Relaxed surfaces of Sr3WO6 (P21/c)

Miller indices refer to the conventional cell with roughly a = 5.8 Å, b = 6.1 Å, c = 10.2 Å, beta = 124.8°. A slab's termination, or an adsorbate's site, needn't be the most stable one. Unless it was free, the lattice is the bulk crystal's, which may come from another functional.

A (10-1) slab (24 O, 12 Sr and 4 W atoms), relaxed in r2SCAN with the first 16 atoms held:
40
Lattice="6.0704 0 0 0 8.3503 0 0 0 26.816" pbc="T T F"
O 3.318 1.812 11.358
Sr 0.315 6.222 11.871
Sr 5.755 2.124 12.034
Sr 3.035 4.173 11.953
W 3.035 8.348 11.953
O 2.752 6.534 12.548
O 1.44 0.536 12.918
O 1.051 3.799 13.295
O 4.086 0.371 13.521
O 4.475 3.634 13.898
O 5.787 5.986 14.268
Sr 2.72 2.046 14.782
W 0 4.172 14.863
Sr 3.35 6.298 14.945
Sr 0 8.347 14.863
O 0.283 2.358 15.458
O 3.602 0.08 8.041
O 4.239 4.155 8.379
O 0.265 5.85 8.356
O 0.283 2.466 8.741
Sr 5.761 8.303 8.723
Sr 2.82 6.366 8.829
Sr 2.795 2.077 8.932
W 5.913 4.228 9.131
O 1.59 4.394 10.023
O 1.817 7.99 10.475
O 5.182 4.35 10.813
O 4.599 7.812 10.951
O 1.563 4.709 15.865
O 2.147 8.17 16.003
O 4.852 4.53 16.342
O 4.626 8.127 16.793
W 2.878 8.292 17.685
Sr 5.83 2.093 17.884
Sr 5.855 6.154 17.987
O 3.318 1.704 18.075
Sr 2.726 4.217 18.093
O 1.204 0.015 18.437
O 3.301 6.67 18.46
O 0.567 4.09 18.775

A (100) slab (72 O, 36 Sr and 12 W atoms), relaxed in r2SCAN with the first 44 atoms held:
120
Lattice="10.1804 0 0 0 12.1408 0 0 0 29.7247" pbc="T T F"
Sr 6.85 0 12.475
Sr 1.76 3.035 12.475
Sr 6.85 6.07 12.475
Sr 1.76 9.106 12.475
O 5.776 4.086 13.362
O 0.686 5.02 13.362
O 5.776 10.156 13.362
O 0.686 11.09 13.362
Sr 8.578 3.35 13.58
Sr 3.488 5.755 13.58
Sr 8.578 9.42 13.58
Sr 3.488 11.826 13.58
O 5.296 1.44 13.763
O 0.206 1.596 13.763
O 5.296 7.51 13.763
O 0.206 7.666 13.763
O 3.357 3.318 14.313
O 8.447 5.787 14.313
O 3.357 9.389 14.313
O 8.447 11.858 14.313
W 0.095 0 14.862
W 5.185 3.035 14.862
W 0.095 6.07 14.862
W 5.185 9.106 14.862
O 1.924 0.283 15.412
O 7.014 2.752 15.412
O 1.924 6.354 15.412
O 7.014 8.822 15.412
O 10.165 4.475 15.962
O 5.075 4.631 15.962
O 10.165 10.545 15.962
O 5.075 10.701 15.962
Sr 6.883 0.315 16.145
Sr 1.793 2.72 16.145
Sr 6.883 6.385 16.145
Sr 1.793 8.791 16.145
O 9.685 1.051 16.363
O 4.595 1.984 16.363
O 9.685 7.121 16.363
O 4.595 8.055 16.363
Sr 3.52 0 17.25
Sr 8.611 3.035 17.25
Sr 3.52 6.07 17.25
Sr 8.611 9.106 17.25
Sr 5.44 9.23 8.176
Sr 0.349 12.016 8.176
O 9.282 3.922 8.522
O 4.192 5.184 8.522
O 9.308 9.918 8.595
O 4.217 11.328 8.595
O 2.315 1.154 8.91
Sr 1.646 3.559 8.946
Sr 6.736 5.546 8.946
O 7.406 7.951 8.91
Sr 6.488 0.451 8.989
Sr 1.397 8.655 8.989
O 8.899 1.238 9.17
O 3.809 7.868 9.17
O 6.767 3.007 9.265
O 1.677 6.099 9.265
O 6.665 10.28 9.821
O 1.575 10.967 9.821
W 8.56 2.998 9.932
W 3.47 6.108 9.932
W 8.317 9.228 10.088
W 3.227 12.018 10.088
O 4.9 0.745 10.618
O 9.99 8.361 10.618
O 0.115 3.01 10.787
O 5.205 6.095 10.787
O 3.047 4.423 10.907
O 8.137 4.682 10.907
Sr 5.231 3.027 11.251
Sr 0.141 6.078 11.251
O 3.565 10.594 11.314
O 8.655 10.652 11.314
Sr 0.022 0.383 11.473
O 7.882 2.007 11.545
O 2.792 7.098 11.545
Sr 5.112 8.723 11.473
O 2.485 0.89 11.557
O 7.575 8.216 11.557
O 2.796 3.758 18.117
O 7.887 5.348 18.117
O 2.352 10.278 18.196
O 7.442 10.969 18.196
Sr 5.259 3.165 18.37
Sr 0.169 5.94 18.37
Sr 5.265 9.534 18.443
Sr 0.175 11.713 18.443
O 7.264 1.493 18.502
O 2.174 7.612 18.502
O 0.234 3.384 18.875
O 5.324 5.722 18.875
O 10.168 9.16 19.035
O 5.078 12.086 19.035
O 1.953 1.331 19.122
O 7.044 7.775 19.122
W 1.957 3.181 19.742
W 7.047 5.924 19.742
W 1.834 9.14 19.758
W 6.924 12.107 19.758
O 7.186 4.006 20.169
O 2.096 5.1 20.169
O 3.656 9.129 20.26
O 8.746 12.117 20.26
Sr 8.905 2.34 20.566
O 3.661 2.75 20.572
O 8.751 6.355 20.572
Sr 3.815 6.765 20.566
Sr 3.383 0.04 20.677
Sr 8.474 9.066 20.677
O 6.535 10.557 20.679
O 1.444 10.689 20.679
O 6.475 1.249 21.107
O 1.384 7.856 21.107
O 0.944 3.112 21.367
O 6.034 5.993 21.367
Sr 5.599 3.442 21.718
Sr 0.509 5.664 21.718
